Relaxed point defects in CeHf3O8 (P-1)

Each is one defect in a periodic cell, named by the atoms that it adds and removes. Nearby atoms may have rearranged, and its site needn't be the most stable one. Unless it was free, the lattice is the bulk crystal's, which may come from another functional.

One interstitial Hf atom (Ce8Hf25O64, charge +4), loosely relaxed in r2SCAN:
97
Lattice="1.5316 10.7486 0.0239 -9.7128 5.4559 -0.0009 -0.5936 -5.3249 10.3903" pbc="T T T"
Hf -2.517 9.178 0.035
Hf -3.254 3.796 0.075
Hf -5.473 7.027 0.084
Hf -0.93 1.407 0.188
Hf -0.184 6.785 0.186
Hf -4.68 12.428 0.165
O -6.422 8.717 1.038
O -4.29 5.262 1.084
O -3.524 10.623 1.115
O -5.652 14.093 1.114
O -1.524 5.519 1.163
O -0.757 10.93 1.23
O -4.775 2.69 1.349
O -9.539 5.23 1.285
O -9.225 8.033 1.253
O -4.02 8.037 1.313
O -8.752 10.626 1.279
O -8.498 13.422 1.27
O -2.014 2.868 1.393
O -6.658 6.004 1.38
O -1.275 8.254 1.384
O -5.921 11.351 1.353
Hf -5.034 9.647 2.169
Hf -5.798 4.351 2.319
Hf -0.552 4.099 2.395
Hf 0.168 9.482 2.444
Ce -2.956 6.541 2.627
Ce -3.711 1.199 2.673
Ce -7.534 11.976 2.703
Ce -8.283 6.511 2.761
O -7.497 4.516 3.577
O -2.197 4.604 3.567
O -6.74 9.961 3.578
O -1.499 9.954 3.622
O -4.818 5.853 3.69
O -4.159 11.292 3.678
O 0.074 2.73 3.914
O -4.92 3.219 3.936
O 0.462 5.335 3.932
O 0.933 8.135 3.942
O -0.333 -0.025 3.962
O -4.385 8.667 4.047
O -2.589 1.94 4.314
O -1.806 7.254 4.292
O -7.126 7.407 4.328
O -6.308 12.547 4.442
Hf -8.824 3.901 5.048
Hf -8.184 9.109 5.028
Hf -5.452 10.475 5.037
Hf -3.247 3.866 5.071
Hf -2.535 9.051 5.089
Hf -6.001 2.276 5.302
Hf -0.921 1.433 5.44
Hf -0.063 6.807 5.429
Hf -5.337 6.993 5.354
O -5.155 -0.281 6.097
O -7.052 3.665 6.143
O -6.247 8.95 6.088
O -1.749 3.271 6.241
O -4.151 5.3 6.247
O -1.002 8.587 6.269
O -9.383 5.332 6.447
O -8.554 10.676 6.415
O -9.753 2.549 6.482
O -9.029 7.911 6.501
O -4.48 2.576 6.573
O -3.772 7.853 6.572
O -7.323 0.838 6.704
O -2.237 0.669 6.77
O -1.368 6.041 6.779
O -6.576 6.316 6.8
Ce -1.349 -1.203 7.757
Ce -0.536 4.193 7.77
Ce -5.634 4.469 7.774
Ce -4.901 9.622 7.934
Hf -8.919 1.293 7.987
Hf -8.167 6.661 8.024
Hf -3.629 1.386 8.111
Hf -2.839 6.726 8.071
O -5.36 0.587 8.886
O -3.023 -0.421 9.005
O -8.087 -0.316 9.03
O -2.215 4.943 9.007
O -7.34 5.055 9.021
O -4.546 5.98 8.971
O -0.267 -2.657 9.144
O -0.043 0.134 9.146
O -7.533 2.332 9.162
O 0.523 2.712 9.179
O -4.6 3.021 9.239
O 0.762 5.521 9.152
O -6.717 7.745 9.197
O -2.927 -3.152 9.266
O -2.177 2.226 9.276
O -3.791 8.355 9.296
Hf -8.557 3.921 10.191
Hf -7.764 9.306 10.247

O in place of one Ce atom (Ce7Hf24O65, charge -2), loosely relaxed in r2SCAN:
96
Lattice="1.5316 10.7486 0.0239 -9.7128 5.4559 -0.0009 -0.5936 -5.3249 10.3903" pbc="T T T"
Hf -4.702 12.44 0.14
Hf -0.895 1.536 0.235
Hf -0.185 6.948 0.187
Hf -5.404 7.045 0.156
O -7.084 3.564 0.932
O -6.237 8.882 0.908
O -9.568 5.264 1.13
O -1.11 8.649 1.111
O -1.997 3.239 1.185
O -4.405 5.277 1.166
O -9.264 8.178 1.209
O -8.679 10.672 1.245
O -4.775 2.657 1.288
O -3.92 8.021 1.302
O -3.437 10.556 1.257
O -8.401 13.446 1.278
O -1.365 5.881 1.434
O -2.147 0.556 1.476
O -5.71 11.493 1.591
O -6.317 6.387 2.049
Hf -0.518 4.152 2.398
Hf -4.997 9.637 2.395
Hf 0.306 9.655 2.441
Hf -5.882 4.276 2.498
Ce -3.8 1.179 2.73
Ce -3.027 6.508 2.739
O -7.387 7.059 2.778
Ce -7.504 11.959 2.783
O -7.499 4.442 3.538
O -6.715 9.93 3.512
O -2.229 4.57 3.579
O -1.49 9.941 3.562
O -5.057 2.923 3.929
O 0.49 5.481 3.931
O 0.961 8.201 3.913
O -4.258 8.283 3.915
O -0.414 -0.024 4.046
O 0.123 2.937 3.977
O -4.689 5.473 4.009
O -3.996 10.902 3.964
O -7.013 7.282 4.171
O -2.569 1.985 4.304
O -1.796 7.343 4.287
O -6.303 12.701 4.382
Hf -3.435 3.836 5.025
Hf -8.71 3.933 4.967
Hf -7.966 9.239 4.955
Hf -2.665 9.222 5.002
Hf -0.792 1.542 5.283
Hf -6.104 1.647 5.383
Hf -5.261 6.973 5.399
Hf -0.083 6.958 5.384
O -6.231 8.791 6.018
O -6.982 3.503 6.118
O -0.994 8.808 6.12
O -1.777 3.449 6.15
O -4.803 -0.05 6.407
O -8.517 10.732 6.384
O -9.765 2.592 6.47
O -4.509 2.56 6.516
O -4.029 5.341 6.457
O -9.242 5.382 6.46
O -3.736 7.92 6.505
O -8.951 7.958 6.467
O -7.319 0.912 6.828
O -2.069 0.851 6.808
O -1.317 6.239 6.834
O -6.548 6.286 6.804
Ce -1.271 -1.086 7.637
Ce -0.509 4.261 7.627
Ce -4.986 9.703 7.62
Ce -5.736 4.342 7.656
Hf -3.729 1.248 8.005
Hf -9.008 1.295 7.985
Hf -8.237 6.65 7.993
Hf -2.951 6.638 8.057
O -7.506 4.859 8.83
O -6.736 10.233 8.802
O -3.01 -0.512 8.922
O -2.223 4.87 8.916
O -0.301 -2.571 9.077
O -0.094 0.264 9.142
O -5.365 0.382 9.056
O 0.437 2.81 9.126
O 0.681 5.651 9.094
O -4.565 5.751 9.142
O -3.996 8.271 9.144
O -4.779 2.864 9.187
O -2.373 2.121 9.334
O -6.888 7.523 9.346
O -3.138 -3.253 9.361
O -7.689 2.065 9.446
Hf -4.068 -1.536 10.299
Hf -8.578 3.887 10.283
Hf -3.254 3.852 10.305
Hf -7.834 9.348 10.251

O in place of one Ce atom (Ce7Hf24O65, charge -4), loosely relaxed in r2SCAN:
96
Lattice="1.5316 10.7486 0.0239 -9.7128 5.4559 -0.0009 -0.5936 -5.3249 10.3903" pbc="T T T"
Hf -6.945 14.718 0.118
Hf -0.934 1.601 0.231
Hf -5.597 6.816 0.182
Hf -0.193 7.032 0.177
Hf -4.699 12.221 0.25
O -6.843 5.308 0.768
O -6.277 8.714 0.778
O -1.986 3.337 1.138
O -9.665 5.268 1.055
O -1.174 8.714 1.101
O -4.829 2.632 1.246
O -9.262 8.194 1.227
O -8.675 10.699 1.205
O -4.343 5.226 1.315
O -3.995 7.904 1.261
O -3.498 10.512 1.301
O -8.465 13.499 1.322
O -5.874 11.126 1.443
O -2.174 0.653 1.529
O -1.329 5.961 1.468
O -5.799 13.692 1.479
Hf -0.502 4.212 2.389
Hf -5.97 4.274 2.418
Hf -5.218 9.374 2.428
Hf 0.241 9.683 2.424
Ce -7.423 12.041 2.715
Ce -3.875 1.162 2.777
Ce -3.036 6.528 2.761
O -6.427 7.59 2.778
O -2.206 4.597 3.597
O -7.459 4.687 3.607
O -1.504 9.965 3.59
O -6.703 10.056 3.647
O -5.066 2.938 3.909
O 0.508 5.546 3.885
O 0.976 8.262 3.907
O -0.442 0.037 4.021
O 0.136 2.988 3.996
O -4.7 5.506 4.029
O -4.201 8.305 3.991
O -3.982 10.923 4.065
O -6.846 7.443 4.185
O -2.577 2.015 4.304
O -7.802 2.084 4.297
O -1.774 7.379 4.3
Hf -8.712 4.024 4.93
Hf -3.437 3.849 5.023
Hf -7.979 9.281 4.984
Hf -2.67 9.253 5.052
Hf -0.8 1.6 5.292
Hf -6.125 1.66 5.384
Hf -5.248 6.974 5.444
Hf -0.08 6.98 5.376
O -2.514 -1.916 6.119
O -7.026 3.523 6.148
O -6.26 8.819 6.132
O -1.766 3.486 6.171
O -9.246 5.445 6.428
O -8.555 10.778 6.354
O -4.799 -0.065 6.505
O -9.765 2.637 6.451
O -4.533 2.551 6.491
O -4.042 5.317 6.498
O -3.728 7.928 6.544
O -8.947 7.995 6.498
O -7.347 0.872 6.776
O -2.091 0.887 6.796
O -6.544 6.306 6.837
O -1.342 6.255 6.832
Ce -1.24 -1.015 7.619
Ce -5.79 4.295 7.681
Ce -0.466 4.296 7.707
Ce -5.055 9.664 7.674
Hf -9.044 1.329 7.943
Hf -3.755 1.233 8.014
Hf -2.957 6.612 8.07
Hf -8.195 6.762 8.059
O -6.908 10.198 8.745
O -2.976 -0.494 8.935
O -7.514 4.958 8.882
O -2.212 4.876 8.962
O 0.561 5.895 8.993
O -0.297 -2.449 9.083
O -5.326 0.251 9.143
O -0.104 0.406 9.093
O -4.802 2.784 9.116
O -7.671 2.096 9.245
O 0.541 2.907 9.196
O -4.557 5.611 9.186
O -4.042 8.2 9.154
O -2.369 2.161 9.315
O -3.184 -3.221 9.377
O -6.776 7.571 9.412
Hf -4.114 -1.519 10.27
Hf -3.368 3.833 10.282
Hf -8.583 3.908 10.275

O in place of one Ce atom (Ce7Hf24O65, charge -1, atomic moments summing to 0.9 μB), loosely relaxed in r2SCAN:
96
Lattice="1.5316 10.7486 0.0239 -9.7128 5.4559 -0.0009 -0.5936 -5.3249 10.3903" pbc="T T T"
Hf -5.393 7.065 0.101
Hf -4.704 12.437 0.138
Hf -0.881 1.544 0.25
Hf -0.18 6.944 0.19
O -6.269 8.856 0.939
O -7.1 3.542 0.974
O -9.547 5.27 1.147
O -1.118 8.626 1.131
O -1.995 3.232 1.2
O -4.452 5.277 1.161
O -9.246 8.181 1.218
O -3.448 10.555 1.248
O -4.772 2.651 1.29
O -3.94 8.016 1.31
O -8.689 10.685 1.251
O -8.402 13.447 1.283
O -1.38 5.863 1.419
O -2.144 0.541 1.467
O -5.725 11.478 1.578
O -6.385 6.354 2.011
Hf -0.511 4.147 2.4
Hf -5.008 9.644 2.398
Hf 0.315 9.653 2.445
Hf -5.855 4.226 2.517
Ce -3.794 1.165 2.722
Ce -3.018 6.505 2.731
O -7.375 7.043 2.739
Ce -7.5 11.961 2.778
O -6.744 9.893 3.521
O -7.445 4.495 3.597
O -2.217 4.578 3.579
O -1.481 9.943 3.565
O -5.044 2.901 3.932
O 0.972 8.209 3.919
O -4.286 8.257 3.92
O -0.394 -0.014 4.041
O 0.142 2.955 3.992
O -4.683 5.464 3.999
O 0.488 5.503 3.953
O -7.071 7.181 4.015
O -3.997 10.882 3.959
O -2.558 1.988 4.296
O -1.816 7.348 4.294
O -6.281 12.72 4.351
Hf -3.416 3.827 5.018
Hf -8.701 3.932 4.978
Hf -2.669 9.23 4.991
Hf -8.023 9.323 5.013
Hf -0.79 1.547 5.284
Hf -6.103 1.631 5.388
Hf -5.176 6.94 5.439
Hf -0.105 6.983 5.394
O -6.251 8.732 5.951
O -1.003 8.822 6.119
O -6.997 3.462 6.155
O -1.769 3.452 6.159
O -4.822 -0.05 6.397
O -4.024 5.353 6.449
O -8.532 10.756 6.412
O -9.773 2.603 6.474
O -4.508 2.563 6.51
O -9.241 5.388 6.458
O -3.729 7.926 6.523
O -8.946 7.977 6.47
O -6.562 6.259 6.739
O -7.353 0.867 6.791
O -2.07 0.851 6.802
O -1.318 6.244 6.853
Ce -1.271 -1.078 7.637
Ce -5.012 9.701 7.617
Ce -5.742 4.335 7.656
Ce -0.53 4.264 7.664
Hf -9.012 1.305 7.988
Hf -3.721 1.253 7.994
Hf -8.228 6.653 7.988
Hf -2.935 6.655 8.088
O -6.718 10.261 8.836
O -3.013 -0.504 8.925
O -7.476 4.893 8.851
O -2.228 4.884 8.945
O -5.373 0.4 9.027
O -0.302 -2.563 9.083
O -0.074 0.258 9.144
O 0.444 2.804 9.129
O 0.69 5.654 9.109
O -4.572 5.772 9.123
O -3.994 8.296 9.149
O -4.771 2.872 9.187
O -2.36 2.128 9.325
O -6.862 7.552 9.312
O -3.129 -3.244 9.376
O -7.666 2.107 9.395
Hf -4.057 -1.539 10.305
Hf -3.246 3.842 10.325
Hf -8.581 3.905 10.278
Hf -7.831 9.347 10.263

O in place of one Ce atom (Ce7Hf24O65, charge -3, atomic moments summing to 0.9 μB), loosely relaxed in r2SCAN:
96
Lattice="1.5316 10.7486 0.0239 -9.7128 5.4559 -0.0009 -0.5936 -5.3249 10.3903" pbc="T T T"
Hf -5.576 6.834 0.138
Hf -6.961 14.742 0.106
Hf -0.929 1.6 0.238
Hf -0.195 7.029 0.176
Hf -4.707 12.251 0.209
O -6.843 5.381 0.794
O -6.366 8.637 0.926
O -1.99 3.329 1.144
O -9.665 5.276 1.074
O -1.188 8.697 1.116
O -4.832 2.632 1.232
O -9.262 8.19 1.246
O -8.69 10.71 1.201
O -4.333 5.231 1.3
O -4.046 7.92 1.286
O -3.51 10.491 1.319
O -8.471 13.5 1.322
O -5.881 11.139 1.399
O -5.799 13.723 1.446
O -2.187 0.64 1.513
O -1.336 5.954 1.462
Hf -0.509 4.207 2.386
Hf -5.971 4.273 2.396
Hf -5.139 9.459 2.404
Hf 0.236 9.683 2.43
Ce -7.432 12.041 2.707
Ce -3.866 1.175 2.768
Ce -3.024 6.515 2.755
O -6.346 7.401 3.008
O -2.199 4.596 3.603
O -7.448 4.674 3.607
O -6.733 9.981 3.577
O -1.511 9.975 3.592
O -5.062 2.93 3.902
O 0.522 5.549 3.905
O 0.972 8.263 3.907
O -0.436 0.039 4.024
O 0.14 2.998 4.004
O -4.681 5.487 4.044
O -4.224 8.287 3.979
O -4.027 10.914 4.009
O -7.007 7.346 4.185
O -2.571 2.019 4.301
O -7.81 2.068 4.286
O -1.779 7.379 4.297
Hf -8.716 4.025 4.927
Hf -3.432 3.839 5.025
Hf -2.67 9.243 5.039
Hf -8.015 9.351 4.994
Hf -0.797 1.604 5.295
Hf -6.123 1.651 5.368
Hf -0.087 6.998 5.385
Hf -5.196 6.916 5.485
O -6.237 8.787 6.038
O -2.524 -1.913 6.121
O -7.029 3.51 6.144
O -1.765 3.487 6.181
O -9.236 5.457 6.43
O -8.55 10.81 6.372
O -4.812 -0.062 6.46
O -4.539 2.553 6.495
O -9.767 2.655 6.457
O -4.057 5.328 6.504
O -3.728 7.911 6.539
O -8.933 8.019 6.494
O -7.355 0.858 6.751
O -2.093 0.887 6.791
O -6.539 6.293 6.838
O -1.344 6.256 6.84
Ce -1.236 -1.008 7.621
Ce -5.062 9.66 7.643
Ce -5.818 4.275 7.698
Ce -0.463 4.304 7.714
Hf -9.029 1.351 7.945
Hf -3.748 1.23 8.002
Hf -2.948 6.616 8.087
Hf -8.196 6.769 8.055
O -6.875 10.229 8.75
O -2.973 -0.49 8.93
O -7.49 4.987 8.934
O -2.199 4.884 8.98
O 0.589 5.894 9.007
O -0.281 -2.443 9.097
O -5.333 0.242 9.107
O -0.103 0.424 9.078
O -4.8 2.782 9.135
O -4.036 8.206 9.137
O -7.615 2.16 9.196
O 0.548 2.918 9.198
O -4.548 5.605 9.195
O -2.372 2.167 9.31
O -3.175 -3.217 9.378
O -6.763 7.611 9.373
Hf -4.109 -1.517 10.263
Hf -3.352 3.835 10.278
Hf -8.571 3.909 10.299

O in place of one Hf atom (Ce8Hf23O65, charge -2), loosely relaxed in r2SCAN:
96
Lattice="1.5316 10.7486 0.0239 -9.7128 5.4559 -0.0009 -0.5936 -5.3249 10.3903" pbc="T T T"
Hf -0.955 1.553 0.204
Hf -0.194 6.95 0.194
Hf -5.477 7.019 0.154
Hf -4.732 12.392 0.189
O -6.345 8.79 1.059
O -5.602 14.15 1.053
O -1.933 3.222 1.162
O -4.228 5.184 1.216
O -9.185 8.075 1.24
O -1.158 8.624 1.155
O -4.769 2.628 1.287
O -9.471 5.245 1.31
O -3.97 7.998 1.258
O -3.419 10.534 1.262
O -8.665 10.61 1.292
O -1.367 5.857 1.395
O -8.444 13.421 1.351
O -2.115 0.513 1.479
O -6.563 6.024 1.494
O -5.768 11.386 1.599
Hf -5.818 4.261 2.384
Hf -4.919 9.585 2.369
Hf -0.51 4.179 2.493
Hf 0.242 9.568 2.461
Ce -2.971 6.515 2.72
Ce -3.789 1.167 2.757
Ce -8.264 6.661 2.846
Ce -7.565 11.89 2.86
O -7.492 4.54 3.521
O -2.242 4.55 3.571
O -6.69 9.747 3.558
O -1.449 9.955 3.62
O -0.028 2.742 3.827
O 0.305 5.642 3.848
O -5.08 2.905 3.91
O -4.682 5.471 3.939
O -4.206 8.251 3.853
O -0.271 0.06 4.021
O 0.971 8.256 3.967
O -3.988 10.867 3.975
O -6.899 7.111 4.25
O -1.828 7.382 4.316
O -2.653 1.958 4.351
O -6.295 12.719 4.356
Hf -3.476 3.837 5.008
Hf -8.694 3.919 5.019
Hf -2.695 9.21 5.032
O -6.982 9.682 4.985
Hf -5.281 6.938 5.339
Hf -6.102 1.638 5.385
Hf -0.836 1.645 5.396
Hf -0.104 6.987 5.434
O -5.902 9.064 5.69
O -6.955 3.537 6.086
O -1.811 3.459 6.13
O -1.015 8.823 6.169
O -4.813 -0.027 6.439
O -4.084 5.334 6.432
O -4.532 2.565 6.504
O -9.726 2.719 6.494
O -9.234 5.384 6.468
O -3.776 7.964 6.52
O -8.686 11.047 6.605
O -9.143 7.919 6.655
O -2.11 0.849 6.831
O -7.328 0.933 6.845
O -1.442 6.236 6.782
O -6.512 6.428 6.885
Ce -1.269 -1.053 7.647
Ce -0.444 4.302 7.57
Ce -5.751 4.365 7.668
Ce -4.946 9.76 7.701
Hf -9.049 1.311 7.976
Hf -3.742 1.274 8.012
Hf -2.98 6.631 8.041
Hf -8.245 6.703 8.02
O -3.026 -0.502 8.921
O -7.448 4.926 8.908
O -2.201 4.872 8.906
O -6.715 10.259 8.855
O -0.337 -2.557 9.118
O -5.37 0.395 9.085
O -4.748 2.901 9.127
O -0.071 0.256 9.181
O 0.44 2.843 9.214
O 0.724 5.617 9.25
O -4.561 5.723 9.164
O -4 8.272 9.166
O -3.127 -3.265 9.337
O -2.362 2.122 9.342
O -7.636 2.199 9.338
O -6.884 7.565 9.369
Hf -8.564 3.915 10.248
Hf -3.254 3.855 10.245
Hf -4.026 -1.549 10.306
Hf -7.825 9.326 10.284

O in place of one Hf atom (Ce8Hf23O65, charge -4), loosely relaxed in r2SCAN:
96
Lattice="1.5316 10.7486 0.0239 -9.7128 5.4559 -0.0009 -0.5936 -5.3249 10.3903" pbc="T T T"
Hf -0.972 1.596 0.221
Hf -5.506 6.924 0.179
Hf -0.204 6.998 0.171
Hf -4.798 12.365 0.192
O -1.944 3.297 1.139
O -1.25 8.685 1.14
O -4.714 2.639 1.24
O -5.999 11.035 1.168
O -4.229 5.16 1.311
O -4.067 7.981 1.262
O -9.241 8.162 1.317
O -6.527 8.498 1.266
O -8.717 10.695 1.262
O -2.305 0.545 1.381
O -9.666 5.512 1.354
O -6.628 5.77 1.394
O 1.07 7.986 1.431
O -3.532 10.523 1.357
O -1.396 5.923 1.46
O -5.628 13.561 1.682
Hf -5.839 4.147 2.438
Hf -0.516 4.281 2.417
Hf -5.087 9.56 2.383
Hf 0.197 9.63 2.379
Ce -7.366 12.132 2.639
Ce -8.27 6.594 2.687
Ce -3.825 1.163 2.773
Ce -3.036 6.535 2.758
O -6.684 10.109 3.549
O -2.19 4.613 3.637
O -7.446 4.665 3.658
O -1.453 9.995 3.652
O 0.487 5.577 3.848
O 0.218 2.934 3.935
O -4.235 8.323 3.908
O -0.236 0.161 4.02
O -4.996 2.928 3.969
O -4.731 5.549 3.99
O 0.997 8.338 3.985
O -4.018 10.945 3.998
O -6.98 7.468 4.183
O -2.507 2.004 4.313
O -1.776 7.39 4.298
O -7.826 2.039 4.386
Hf -7.91 9.335 4.953
Hf -3.357 3.828 5.08
Hf -8.694 3.94 5.061
Hf -2.669 9.219 5.078
Hf -6.104 1.619 5.436
Hf -0.814 1.628 5.448
Hf -5.342 7.028 5.361
Hf -0.054 6.972 5.383
O -6.169 8.909 5.988
O -2.512 -1.921 6.146
O -6.98 3.493 6.161
O -1.682 3.454 6.188
O -8.566 10.833 6.261
O -4.826 -0.083 6.475
O -4.494 2.533 6.519
O -3.986 5.281 6.494
O -9.277 5.41 6.489
O -3.756 7.897 6.511
O -8.87 8.01 6.464
O -9.726 2.628 6.554
O -1.311 6.241 6.818
O -6.549 6.275 6.755
O -7.284 0.906 6.899
O -2.081 0.873 6.86
Ce -1.244 -1.084 7.71
Ce -5.725 4.344 7.669
Ce -5.085 9.611 7.735
Ce -0.306 4.309 7.764
Hf -3.764 1.222 8.05
Hf -2.926 6.587 8.043
Hf -8.962 1.305 8.065
Hf -8.189 6.732 8.081
O -7.312 9.914 8.174
O -2.969 -0.505 8.934
O -2.147 4.835 8.93
O -7.444 4.918 8.893
O 0.562 5.933 9.028
O 0.288 2.655 9.063
O -4.818 2.838 9.136
O -4.012 8.192 9.149
O -0.243 -2.467 9.214
O -0.048 0.216 9.201
O -5.321 0.254 9.183
O -4.473 5.6 9.222
O -6.685 7.485 9.189
O -3.15 -3.212 9.328
O -8.126 -0.325 9.29
O -7.569 2.259 9.323
O -2.471 2.111 9.394
Hf -4.09 -1.53 10.274
Hf -3.345 3.892 10.255
Hf -8.52 3.986 10.315

O in place of one Hf atom (Ce8Hf23O65, charge -6), loosely relaxed in r2SCAN:
96
Lattice="1.5316 10.7486 0.0239 -9.7128 5.4559 -0.0009 -0.5936 -5.3249 10.3903" pbc="T T T"
Hf -0.98 1.548 0.224
Hf -5.472 6.91 0.22
Hf -4.82 12.394 0.17
O -6.025 11.005 1.07
O -4.703 2.693 1.23
O -1.957 3.261 1.173
O -1.391 8.666 1.158
O -4.179 5.233 1.281
O -9.251 8.036 1.274
O -4.025 8.011 1.25
O -6.447 8.461 1.334
O -3.554 10.599 1.346
O -0.822 11.241 1.321
O -6.644 5.742 1.367
O -1.218 5.915 1.389
O -0.005 -0.017 1.467
O 0.889 7.766 1.526
O -8.507 10.359 1.618
O -5.609 13.572 1.664
Hf 0.116 9.51 2.314
Hf -5.804 4.189 2.414
Hf -0.489 4.211 2.415
Hf -5.049 9.589 2.393
Ce -7.389 12.107 2.628
Ce -2.853 6.628 2.675
Ce -3.749 1.227 2.772
Ce -8.278 6.593 2.756
O -2.123 4.707 3.623
O -6.54 10.196 3.606
O -7.375 4.695 3.654
O -1.386 10.041 3.667
O -4.933 2.99 3.938
O 0.28 2.976 3.939
O -4.636 5.617 3.939
O -4.126 8.383 3.89
O 0.57 5.591 4.008
O 1.014 8.417 3.977
O -3.915 11.019 3.995
O -6.879 7.544 4.118
O -0.064 0.266 4.239
O -7.801 2.088 4.342
O -2.423 2.084 4.274
O -1.677 7.445 4.288
Hf -3.305 3.894 5.022
Hf -8.668 3.979 5.039
Hf -7.87 9.418 4.969
Hf -2.598 9.264 5.115
Hf -5.274 7.082 5.301
Hf -6.101 1.668 5.4
Hf 0.008 6.996 5.46
Hf -0.778 1.706 5.683
O -6.089 8.966 5.97
O -6.921 3.544 6.095
O -2.501 -1.936 6.235
O -1.661 3.516 6.172
O -8.633 8.1 6.4
O -8.413 10.855 6.426
O -4.867 -0.077 6.487
O -4.465 2.565 6.484
O -9.712 2.696 6.526
O -3.914 5.32 6.454
O -3.694 7.912 6.486
O -2.318 0.712 6.631
O -9.138 5.334 6.594
O -6.485 6.308 6.699
O -1.26 6.229 6.829
O -7.261 1.02 6.862
Ce -5.663 4.376 7.595
Ce -1.189 -0.971 7.739
Ce -0.251 4.256 7.84
Ce -5.152 9.664 7.751
O -0.474 1.758 7.905
Hf -3.834 1.211 7.971
Hf -2.88 6.616 8.019
Hf -8.159 6.65 8.009
Hf -8.93 1.396 8.065
O -7.383 4.808 8.8
O -6.762 10.351 8.758
O -2.161 4.881 8.931
O -2.88 -0.402 9.009
O 0.621 6.032 9.019
O -4.942 2.886 9.135
O -0.213 -2.319 9.19
O -5.297 0.256 9.172
O -4.476 5.649 9.189
O -6.742 7.51 9.173
O -4.003 8.221 9.153
O -3.122 -3.15 9.301
O -2.631 2.211 9.331
O -7.622 2.171 9.448
O 0.227 3.366 9.638
O -9.431 5.733 9.601
Hf -3.429 3.963 10.221
Hf -4.072 -1.509 10.26
Hf -0.87 1.832 10.265
Hf -8.427 4.007 10.387

O in place of one Hf atom (Ce8Hf23O65, charge -1, atomic moments summing to 0.9 μB), loosely relaxed in r2SCAN:
96
Lattice="1.5316 10.7486 0.0239 -9.7128 5.4559 -0.0009 -0.5936 -5.3249 10.3903" pbc="T T T"
Hf -0.952 1.555 0.202
Hf -5.48 7.016 0.168
Hf -0.204 6.962 0.173
Hf -4.744 12.37 0.197
O -1.164 8.637 1.14
O -6.357 8.771 1.115
O -5.63 14.111 1.082
O -1.916 3.232 1.156
O -4.229 5.183 1.219
O -9.179 8.073 1.241
O -4.776 2.619 1.277
O -9.479 5.25 1.309
O -3.963 8 1.263
O -3.43 10.53 1.264
O -8.64 10.61 1.303
O -8.459 13.448 1.328
O -1.344 5.862 1.395
O -2.124 0.528 1.479
O -6.577 5.984 1.468
O -5.765 11.359 1.628
Hf -5.819 4.245 2.378
Hf -4.888 9.567 2.361
Hf -0.487 4.184 2.497
Hf 0.223 9.586 2.453
Ce -2.95 6.503 2.713
Ce -3.791 1.17 2.763
Ce -8.265 6.646 2.836
Ce -7.587 11.968 2.816
O -7.477 4.546 3.541
O -2.221 4.551 3.574
O -6.759 9.708 3.635
O -1.467 9.958 3.616
O 0.004 2.746 3.831
O 0.336 5.654 3.847
O -5.083 2.885 3.907
O -4.672 5.437 3.936
O -4.221 8.237 3.874
O -0.269 0.063 4.017
O 0.964 8.276 3.958
O -4.025 10.846 3.98
O -6.825 7.142 4.186
O -2.637 1.961 4.34
O -1.829 7.381 4.318
O -6.315 12.7 4.362
Hf -3.462 3.824 5.004
Hf -8.7 3.927 5.029
Hf -2.69 9.199 5.037
O -7.009 9.715 4.977
Hf -5.242 6.881 5.322
Hf -6.107 1.638 5.385
Hf -0.821 1.645 5.392
Hf -0.095 6.993 5.433
O -6.089 9.056 5.698
O -6.962 3.516 6.089
O -1.799 3.451 6.127
O -1.023 8.819 6.174
O -4.823 -0.033 6.443
O -4.077 5.324 6.429
O -4.529 2.561 6.498
O -9.727 2.725 6.494
O -9.231 5.391 6.473
O -3.829 7.972 6.513
O -9.126 7.931 6.646
O -8.666 11.053 6.601
O -7.335 0.905 6.836
O -2.107 0.853 6.83
O -1.441 6.242 6.775
O -6.51 6.428 6.854
Ce -0.438 4.313 7.562
Ce -1.27 -1.053 7.653
Ce -5.755 4.356 7.666
Ce -4.931 9.773 7.74
Hf -9.042 1.321 7.985
Hf -3.741 1.281 8.006
Hf -2.975 6.635 8.039
Hf -8.235 6.708 8.013
O -3.033 -0.499 8.919
O -7.428 4.938 8.922
O -2.198 4.876 8.892
O -6.693 10.274 8.882
O -0.328 -2.552 9.124
O -5.365 0.4 9.093
O -4.751 2.905 9.132
O -0.062 0.259 9.178
O 0.446 2.848 9.202
O 0.738 5.619 9.241
O -4.55 5.721 9.163
O -4.005 8.277 9.172
O -3.133 -3.268 9.342
O -2.366 2.134 9.33
O -7.621 2.22 9.347
O -6.879 7.572 9.372
Hf -3.257 3.869 10.232
Hf -4.016 -1.553 10.314
Hf -8.558 3.922 10.254
Hf -7.823 9.335 10.28
